Relaxed structures: Ca2FeRu3Si2P2

The Ru and Fe atoms of Ca2FeRu3Si2P2 were arranged in different patterns on the sites that they share. All patterns used one cell of 20 atoms with 8 of these sites, and the atoms and the lattice relaxed.

Ca2FeRu3Si2P2 (Iba2), relaxed in PBEsol (VASP):
{"group": "Iba2", "cell": {"a": 5.711, "b": 11.419, "c": 9.573}, "sites": [["Ca", "8c", 0.2489, 0.3752, 0.2432], ["Fe", "4b", 0, 0.5, 0.4888], ["P", "8c", 0.2408, 0.3786, 0.8769], ["Ru", "4a", 0, 0, 0.4896], ["Ru", "8c", 0.0017, 0.2497, 0.4894], ["Si", "8c", 0.2436, 0.3779, 0.6124]]}

Ca2FeRu3Si2P2 (Cm), relaxed in PBEsol (VASP):
{"group": "Cm", "cell": {"a": 11.142, "b": 11.426, "c": 5.711, "beta": 120.82}, "sites": [["Ca", "2a", 0.2527, 0, 0.4972], ["Ca", "2a", 0.2552, 0.5, 0.4969], ["Ca", "4b", 0.254, 0.2499, 0.994], ["Fe", "4b", 0.0079, 0.1237, 0.4988], ["P", "2a", 0.1175, 0, 0.8421], ["P", "2a", 0.1226, 0.5, 0.8659], ["P", "4b", 0.1202, 0.2449, 0.3691], ["Ru", "4b", 0.0076, 0.3736, 0.4998], ["Ru", "4b", 0.0077, 0.1233, 0.9979], ["Ru", "4b", 0.0083, 0.3732, 0.0009], ["Si", "2a", 0.3829, 0, 0.1238], ["Si", "2a", 0.3875, 0.5, 0.1415], ["Si", "4b", 0.3848, 0.2537, 0.6205]]}

Ca2FeRu3Si2P2 (Ima2), relaxed in PBEsol (VASP):
{"group": "Ima2", "cell": {"a": 5.722, "b": 11.407, "c": 9.565}, "sites": [["Ca", "4b", 0.25, 0.1248, 0.2465], ["Ca", "4b", 0.25, 0.6243, 0.2445], ["Fe", "4a", 0, 0, 0.4991], ["P", "4b", 0.25, 0.1159, 0.6091], ["P", "4b", 0.25, 0.6268, 0.6139], ["Ru", "4a", 0, 0, 0.9998], ["Ru", "8c", 0.0005, 0.2462, 0.4993], ["Si", "4b", 0.25, 0.1261, 0.8747], ["Si", "4b", 0.25, 0.618, 0.8785]]}
